Relaxed structures from a DFT study of the (334)[1-10] symmetric tilt grain boundary in β-Sn

They can include metastable forms and reference structures, such as a clean host or a free molecule. Learned potentials proposed many of the starting structures, and made any amorphous part.

The cleaved cell (Sn84), relaxed in r2SCAN under constraints:
84
Lattice="8.3204 0 0 -4.1602 9.5971 0 0 0 43.017" pbc="T T F"
Sn 2.739 6.396 7.072
Sn -3.68 8.76 7.151
Sn 2.714 2.105 7.734
Sn 4.658 4.347 8.05
Sn -1.566 7.382 8.687
Sn 4.539 0.03 8.81
Sn 0.7 5.46 9.086
Sn -1.327 3.148 9.483
Sn 0.709 0.893 9.674
Sn 2.8 8.102 9.651
Sn 2.814 3.652 10.48
Sn 4.89 6.016 10.625
Sn 4.983 1.699 11.285
Sn -1.286 8.996 11.444
Sn 0.775 6.766 11.848
Sn -1.307 4.624 12.269
Sn 0.744 2.439 12.473
Sn 7.008 0.275 12.951
Sn 4.934 7.714 13.255
Sn 2.862 5.527 13.639
Sn 4.879 3.295 14.025
Sn 2.791 1.06 14.244
Sn 0.736 8.446 14.626
Sn -1.344 6.26 15.024
Sn 0.812 4.056 15.309
Sn 7.039 1.925 15.696
Sn -3.4 9.237 16.083
Sn 2.849 7.017 16.296
Sn 4.964 4.857 16.827
Sn 4.82 0.546 17.138
Sn 2.844 2.772 17.17
Sn 0.603 5.858 17.993
Sn -1.414 7.999 18.009
Sn -1.116 3.504 18.407
Sn 0.629 1.108 18.764
Sn 2.098 9.42 19.638
Sn 5.007 6.374 19.681
Sn 2.927 3.239 20.138
Sn 2.182 6.592 20.333
Sn 3.341 0.279 20.369
Sn 5.746 3.803 20.91
Sn -2.882 8.193 21.96
Sn 7.652 0.805 22.053
Sn 1.252 3.027 22.518
Sn -0.773 5.117 22.876
Sn 1.305 7.24 23.106
Sn -0.606 9.504 23.476
Sn 5.484 2.202 23.626
Sn 3.396 4.319 24.225
Sn 5.415 6.542 24.488
Sn 3.346 8.783 24.773
Sn 1.345 1.311 25.147
Sn -0.794 3.521 25.503
Sn 1.288 5.75 25.835
Sn -0.802 7.898 26.241
Sn 5.416 0.532 26.561
Sn 3.394 2.77 26.855
Sn 5.516 4.886 27.328
Sn 3.437 7.096 27.52
Sn -2.836 9.308 27.981
Sn -0.74 1.876 28.318
Sn 1.3 4.126 28.615
Sn -0.758 6.363 29.01
Sn 1.374 8.529 29.239
Sn 3.431 1.147 29.678
Sn 5.54 3.361 29.998
Sn 3.311 5.468 30.423
Sn -2.864 7.657 30.801
Sn 7.51 0.236 31.109
Sn 1.302 2.491 31.383
Sn -0.856 4.51 32.06
Sn 1.181 6.777 32.071
Sn -0.636 9.114 32.245
Sn 5.502 1.716 32.917
Sn 3.517 3.953 33.157
Sn 5.403 6.275 33.519
Sn 3.318 8.409 33.922
Sn 1.153 1.18 34.138
Sn -0.641 3.639 34.987
Sn 1.474 6.202 34.997
Sn -0.648 9.449 35.225
Sn 6.308 0.964 35.701
Sn 2.373 3.503 35.831
Sn -1.307 6.634 35.945

The cleaved cell (Sn84), relaxed in r2SCAN under constraints:
84
Lattice="8.3204 0 0 -4.1602 9.5971 0 0 0 43.017" pbc="T T F"
Sn -2.44 6.59 6.78
Sn 6.736 1.364 7.062
Sn 2.612 6.493 7.893
Sn 4.445 8.871 7.951
Sn 4.854 4.563 8.693
Sn 0.774 9.55 8.908
Sn 2.992 2.212 9.045
Sn -1.214 7.333 9.379
Sn -1.186 2.84 9.615
Sn 0.806 5.122 9.97
Sn 0.824 0.695 10.586
Sn 2.831 8.063 10.621
Sn 4.998 6.017 11.318
Sn 5.097 1.554 11.559
Sn 2.951 3.759 11.679
Sn -1.205 9.049 12.311
Sn 0.787 6.784 12.586
Sn -1.316 4.673 13.095
Sn 0.736 2.496 13.252
Sn 7.008 0.275 13.697
Sn 4.934 7.714 14.002
Sn 2.862 5.527 14.385
Sn 4.879 3.295 14.772
Sn 2.791 1.06 14.99
Sn 0.736 8.446 15.372
Sn -1.344 6.26 15.771
Sn 0.812 4.056 16.056
Sn 7.039 1.925 16.442
Sn -3.4 9.237 16.829
Sn 2.849 7.017 17.042
Sn 4.964 4.857 17.573
Sn 4.82 0.546 17.884
Sn 2.844 2.772 17.917
Sn 0.603 5.858 18.739
Sn -1.414 7.999 18.756
Sn -1.116 3.504 19.153
Sn 0.629 1.108 19.51
Sn 5.007 6.374 20.427
Sn 2.098 9.42 20.385
Sn 2.927 3.239 20.884
Sn 3.341 0.279 21.115
Sn 2.182 6.592 21.079
Sn 5.746 3.803 21.656
Sn -2.882 8.193 22.707
Sn 7.652 0.805 22.8
Sn 1.252 3.027 23.264
Sn -0.773 5.117 23.622
Sn 1.305 7.24 23.852
Sn -0.606 9.504 24.222
Sn 5.484 2.202 24.372
Sn 3.396 4.319 24.972
Sn 5.415 6.542 25.234
Sn 3.346 8.783 25.52
Sn 1.345 1.311 25.893
Sn -0.794 3.521 26.249
Sn 1.288 5.75 26.582
Sn -0.802 7.898 26.987
Sn 5.416 0.532 27.308
Sn 3.394 2.77 27.601
Sn 5.516 4.886 28.074
Sn 3.437 7.096 28.266
Sn -2.835 9.322 28.747
Sn -0.747 1.906 28.946
Sn 1.311 4.098 29.367
Sn -0.703 6.374 29.711
Sn 1.423 8.537 30.117
Sn 3.431 1.112 30.465
Sn 5.559 3.229 30.724
Sn 3.4 5.404 31.153
Sn -2.842 7.547 31.518
Sn 7.467 0.14 32.21
Sn 1.349 2.272 32.295
Sn -0.615 4.581 32.338
Sn 1.268 6.877 32.739
Sn -0.779 9.106 33.111
Sn 3.338 3.969 33.848
Sn 5.527 1.923 33.88
Sn 5.382 6.084 34.206
Sn 3.764 8.41 34.884
Sn 1.401 1.116 35.15
Sn -1.127 3.996 35.174
Sn 1.238 7.213 35.675
Sn 4.161 0.294 35.948
Sn 1.603 4.254 36.237
